Relaxed point defects in SrSc2Se4 (Cmcm)

Each is one defect in a periodic cell, named by the atoms that it adds and removes. Nearby atoms may have rearranged, and its site needn't be the most stable one. Unless it was free, the lattice is the bulk crystal's, which may come from another functional.

One Se vacancy (Sc20Se39Sr10, charge +2), loosely relaxed in r2SCAN+rVV10:
69
Lattice="-9.8952 -6.4429 0 9.8952 -6.4429 0 0 0 13.4469" pbc="T T T"
Se -3.965 -6.454 0.028
Se 3.969 -6.455 0.033
Se -7.957 -6.447 0.034
Se 0.001 -6.435 0.002
Se 7.96 -6.449 0.041
Sc 0 -11.038 0.569
Sc -5.968 -4.713 0.9
Sc -1.983 -4.708 0.882
Sc 1.983 -4.707 0.882
Sc 5.969 -4.713 0.902
Se -1.907 -9.464 1.52
Se 1.909 -9.465 1.518
Se -3.988 -2.988 1.497
Se 0.001 -2.958 1.493
Se 3.99 -2.987 1.496
Sr -3.943 -7.84 3.36
Sr 0.001 -7.785 3.359
Sr 3.945 -7.839 3.359
Se -6.071 -5.645 3.356
Se 6.076 -5.645 3.358
Se -1.999 -5.548 3.358
Se 2.002 -5.548 3.357
Sr -2.015 -1.592 3.358
Sr 2.018 -1.592 3.36
Se -1.902 -9.465 5.2
Se 1.908 -9.466 5.199
Se -3.985 -2.99 5.219
Se 0.002 -2.961 5.223
Se 3.99 -2.991 5.219
Sc -5.968 -4.713 5.814
Sc -1.982 -4.711 5.835
Sc 1.984 -4.711 5.834
Sc 5.971 -4.713 5.814
Sc 0 -11.042 6.143
Se -7.957 -6.451 6.672
Se -3.968 -6.454 6.683
Se 3.97 -6.454 6.683
Se 0.002 -6.439 6.712
Se 7.957 -6.446 6.682
Sc -5.931 -8.196 7.625
Sc 5.93 -8.197 7.628
Sc -2.023 -8.135 7.618
Sc 2.025 -8.135 7.618
Sc 0 -1.756 7.638
Se -3.948 -9.912 8.216
Se 3.945 -9.914 8.217
Se -1.99 -3.468 8.225
Se 1.988 -3.468 8.224
Se 0.001 -9.816 8.347
Sr -2.003 -11.483 10.079
Sr 2.006 -11.482 10.085
Se -5.923 -7.294 10.08
Se -2.001 -7.266 10.082
Se 2.004 -7.265 10.082
Se 5.925 -7.295 10.081
Sr -3.967 -4.996 10.081
Sr 0.001 -5.009 10.08
Sr 3.971 -4.996 10.08
Se 0.002 -0.833 10.081
Se 0.002 -9.816 11.811
Se -3.944 -9.913 11.945
Se 3.949 -9.911 11.946
Se -1.987 -3.468 11.936
Se 1.991 -3.468 11.936
Sc -5.928 -8.197 12.534
Sc 5.934 -8.197 12.536
Sc -2.019 -8.138 12.546
Sc 2.024 -8.136 12.545
Sc 0.003 -1.756 12.523

One Sr vacancy (Sc20Se40Sr9, charge -2), relaxed in r2SCAN+rVV10:
69
Lattice="-9.8952 -6.4429 0 9.8952 -6.4429 0 0 0 13.4469" pbc="T T T"
Se -3.948 -6.444 0.002
Se 3.951 -6.446 0.003
Sc 0.001 -11.105 0.949
Sc -5.976 -4.683 0.913
Sc -1.971 -4.725 0.934
Sc 1.971 -4.723 0.935
Sc 5.971 -4.683 0.91
Se -1.958 -9.428 1.515
Se 1.959 -9.426 1.517
Se -3.985 -2.971 1.506
Se 0.001 -2.953 1.484
Se 3.988 -2.97 1.507
Se 0.002 -12.126 3.359
Sr -3.805 -7.827 3.36
Sr 3.805 -7.827 3.359
Se -5.911 -5.648 3.359
Se -1.844 -5.58 3.357
Se 1.849 -5.579 3.358
Se 5.913 -5.648 3.358
Sr -2.004 -1.476 3.358
Sr 2.007 -1.475 3.357
Se -1.956 -9.428 5.198
Se 1.963 -9.429 5.201
Se -3.983 -2.971 5.21
Se 0.004 -2.953 5.231
Se 3.987 -2.97 5.21
Sc 0.002 -11.105 5.768
Sc -5.97 -4.684 5.806
Sc -1.969 -4.724 5.781
Sc 1.973 -4.726 5.781
Sc 5.974 -4.683 5.806
Se -7.914 -6.445 6.732
Se -3.947 -6.444 6.713
Se 3.952 -6.447 6.712
Se 7.918 -6.444 6.733
Se 0.002 -6.394 6.859
Sc -5.938 -8.182 7.61
Sc -1.967 -8.189 7.588
Sc 1.968 -8.19 7.589
Sc 5.942 -8.181 7.61
Sc 0.001 -1.737 7.624
Se -3.969 -9.917 8.229
Se -0.001 -9.931 8.219
Se 3.97 -9.917 8.227
Se -1.984 -3.466 8.226
Se 1.984 -3.464 8.223
Sr -1.986 -11.447 10.081
Sr 1.991 -11.446 10.082
Se -5.931 -7.276 10.082
Se -2.007 -7.325 10.081
Se 2.009 -7.325 10.082
Se 5.935 -7.276 10.082
Sr 0.004 -5.08 10.081
Sr -3.946 -5.021 10.082
Sr 3.946 -5.021 10.081
Se 0 -0.817 10.082
Se -3.966 -9.918 11.934
Se 0 -9.933 11.946
Se 3.972 -9.917 11.937
Se -1.982 -3.467 11.938
Se 1.985 -3.466 11.938
Sc 0.003 -1.737 12.538
Sc -5.937 -8.183 12.553
Sc -1.965 -8.189 12.574
Sc 1.97 -8.191 12.574
Sc 5.945 -8.181 12.554
Se 0.002 -6.392 13.304
Se -7.914 -6.447 13.431
Se 7.918 -6.444 13.431

One Sc vacancy (Sc19Se40Sr10, charge -3), relaxed in r2SCAN+rVV10:
69
Lattice="-9.8952 -6.4429 0 9.8952 -6.4429 0 0 0 13.4469" pbc="T T T"
Se -0.002 -6.443 0.002
Sc -6.016 -4.688 0.875
Sc -2.005 -4.717 0.883
Sc 1.999 -4.718 0.884
Sc 6.012 -4.689 0.875
Se -2.083 -9.397 1.504
Se 2.08 -9.395 1.502
Se -3.946 -2.995 1.508
Se -0.002 -2.988 1.51
Se 3.939 -2.995 1.508
Sr -0.001 -8.055 3.193
Sr -3.963 -7.881 3.332
Sr 3.958 -7.88 3.334
Sr -1.953 -1.355 3.307
Sr 1.948 -1.356 3.307
Se -0.001 -12.007 3.386
Se -5.915 -5.6 3.371
Se -1.929 -5.65 3.361
Se 1.926 -5.649 3.362
Se 5.91 -5.6 3.372
Se -1.993 -9.398 5.232
Se 1.993 -9.398 5.233
Se -3.943 -2.976 5.206
Se 0.001 -2.973 5.203
Se 3.942 -2.976 5.206
Sc -0.002 -11.184 5.734
Sc -5.948 -4.701 5.811
Sc -1.972 -4.717 5.801
Sc 1.971 -4.717 5.802
Sc 5.945 -4.7 5.811
Se -3.958 -6.442 6.714
Se 3.955 -6.442 6.716
Se -7.906 -6.442 6.759
Se -0.002 -6.429 6.769
Se 7.902 -6.443 6.758
Sc -5.937 -8.175 7.622
Sc 5.932 -8.175 7.623
Sc -0.002 -1.738 7.623
Sc -1.967 -8.191 7.656
Sc 1.963 -8.191 7.656
Se -3.965 -9.921 8.232
Se -0.002 -9.927 8.226
Se 3.957 -9.922 8.232
Se -1.986 -3.475 8.225
Se 1.979 -3.474 8.225
Se -5.938 -7.278 10.065
Se -1.994 -7.263 10.084
Se 1.991 -7.262 10.083
Se 5.935 -7.276 10.065
Sr -3.959 -5.007 10.129
Sr -0.001 -5.019 10.097
Sr 3.955 -5.006 10.13
Se -0.002 -0.855 10.083
Sr 1.958 -11.45 10.175
Sr -1.962 -11.447 10.173
Se -3.971 -9.896 11.924
Se 3.968 -9.896 11.924
Se -1.956 -3.455 11.94
Se 1.954 -3.455 11.941
Se -0.001 -9.908 11.974
Sc -1.93 -8.26 12.589
Sc 1.93 -8.258 12.587
Sc -5.965 -8.148 12.572
Sc 5.963 -8.15 12.571
Sc 0 -1.629 12.618
Se -7.845 -6.47 13.399
Se 7.842 -6.475 13.406
Se -3.953 -6.415 13.401
Se 3.951 -6.414 13.4

One interstitial Se atom (Sc20Se41Sr10, charge -2), loosely relaxed in r2SCAN+rVV10:
71
Lattice="-9.8952 -6.4429 0 9.8952 -6.4429 0 0 0 13.4469" pbc="T T T"
Sc -0.012 -11.129 0.775
Sc 1.988 -4.802 0.906
Sc 6.011 -4.832 0.863
Sc -5.953 -4.74 0.89
Sc -1.912 -4.664 0.852
Se -2.014 -9.414 1.484
Se 1.948 -9.428 1.47
Se -3.91 -2.973 1.473
Se 0.116 -2.93 1.511
Se -6.399 -7.15 1.561
Se 4.041 -3.483 1.577
Se -0.017 -11.984 3.323
Sr -0.034 -7.921 3.319
Sr -4.059 -7.767 3.332
Se -1.968 -5.591 3.342
Sr -1.92 -1.484 3.314
Sr 3.971 -8.037 3.384
Se 1.989 -5.739 3.394
Se 5.964 -5.744 3.386
Se -5.828 -5.098 3.579
Sr -7.926 -7.655 3.869
Se -2.026 -9.41 5.185
Se -0.002 -3.036 5.223
Se 3.982 -3.007 5.231
Se 1.921 -9.368 5.285
Se -3.869 -2.899 5.305
Sc -0.041 -11.108 5.8
Sc 1.998 -4.764 5.802
Sc 5.948 -4.754 5.787
Sc -1.995 -4.718 5.829
Sc -5.918 -4.615 5.969
Se -3.969 -6.455 6.731
Se 3.966 -6.451 6.746
Se -0.018 -6.441 6.732
Se 7.942 -6.43 6.735
Se -7.927 -6.417 6.789
Sc -1.992 -8.189 7.611
Sc -0.021 -1.773 7.62
Sc -5.924 -8.2 7.681
Sc 1.964 -8.157 7.655
Sc 5.962 -8.164 7.672
Se -3.949 -9.942 8.214
Se -0.019 -9.906 8.218
Se -1.993 -3.507 8.246
Se 1.978 -3.498 8.213
Se 3.967 -9.826 8.334
Sr 1.956 -11.516 9.995
Se -1.954 -7.286 10.027
Se -0.072 -0.886 9.998
Sr -1.973 -11.433 10.104
Se -5.932 -7.354 10.111
Se 1.979 -7.236 10.085
Se 5.948 -7.236 10.095
Sr -3.961 -5.069 10.139
Sr 0.002 -4.995 10.105
Sr 3.964 -4.979 10.125
Se 3.953 -9.917 11.913
Se -0.03 -9.821 11.862
Se -1.947 -3.431 11.901
Se -3.95 -9.917 11.954
Se 1.983 -3.495 11.966
Sc -1.99 -8.151 12.526
Sc 2.002 -8.189 12.53
Sc 5.928 -8.202 12.531
Sc 0.027 -1.712 12.521
Sc -5.973 -8.241 12.726
Se -8.181 -6.173 12.803
Se -3.778 -6.303 13.182
Se 0.01 -6.456 13.431
Se 3.968 -6.536 13.363
Se 7.941 -6.487 13.412

One interstitial Sr atom (Sc20Se40Sr11, charge +2), loosely relaxed in r2SCAN+rVV10:
71
Lattice="-9.8952 -6.4429 0 9.8952 -6.4429 0 0 0 13.4469" pbc="T T T"
Sc -0.033 -11.014 0.803
Sc -5.867 -4.572 0.798
Sc -2 -4.738 0.86
Sc 1.998 -4.749 0.856
Sc 6.002 -4.739 0.865
Se -0.035 -3.023 1.446
Se 4.037 -3.023 1.45
Se -1.96 -9.388 1.487
Se 2.001 -9.401 1.484
Se -3.931 -2.951 1.487
Sr -7.898 -7.494 1.881
Se 0.085 -12.099 3.328
Sr 3.985 -7.825 3.346
Se -5.974 -5.652 3.326
Se -1.998 -5.598 3.327
Se 2.003 -5.577 3.332
Se 6.001 -5.594 3.332
Sr -3.946 -7.893 3.357
Sr 0.022 -7.827 3.351
Sr -1.946 -1.449 3.355
Sr -7.889 -7.558 4.742
Se -1.953 -9.424 5.188
Se 2.007 -9.42 5.187
Se -0.036 -3.062 5.234
Se 4.046 -3.066 5.237
Se -3.933 -2.982 5.186
Sc -2.007 -4.771 5.808
Sc 2.001 -4.792 5.822
Sc 6.013 -4.77 5.814
Sc -0.012 -11.053 5.856
Sc -5.875 -4.61 5.858
Se -3.973 -6.475 6.676
Se 0.011 -6.471 6.686
Se 3.994 -6.47 6.685
Se 7.98 -6.475 6.676
Se -7.891 -6.237 7.152
Sc -1.967 -8.176 7.607
Sc 2.003 -8.175 7.596
Sc 5.972 -8.176 7.608
Sc -5.828 -8.265 7.695
Sc -0.064 -1.823 7.693
Se -3.899 -9.963 8.224
Se -0.002 -9.868 8.225
Se 4.006 -9.867 8.226
Se -1.992 -3.522 8.221
Se 2.001 -3.488 8.208
Sr 2.004 -11.399 10.045
Se -5.902 -7.276 10.049
Se 0.014 -0.831 10.049
Sr -1.944 -11.461 10.078
Se -1.979 -7.284 10.051
Se 2.004 -7.303 10.053
Se 5.987 -7.281 10.053
Sr 0.025 -5.054 10.075
Sr 3.982 -5.052 10.073
Sr -3.944 -5.021 10.079
Se -3.905 -9.934 11.903
Se 0.002 -9.84 11.886
Se 4.004 -9.834 11.884
Se -1.988 -3.489 11.899
Se 2.002 -3.456 11.914
Sc -5.831 -8.232 12.418
Sc -0.064 -1.791 12.413
Sc -1.967 -8.147 12.505
Sc 2.003 -8.148 12.521
Sc 5.972 -8.145 12.507
Se -7.887 -6.192 12.919
Se -3.969 -6.432 13.408
Se 0.012 -6.431 13.409
Se 3.992 -6.431 13.413
Se 7.978 -6.433 13.411
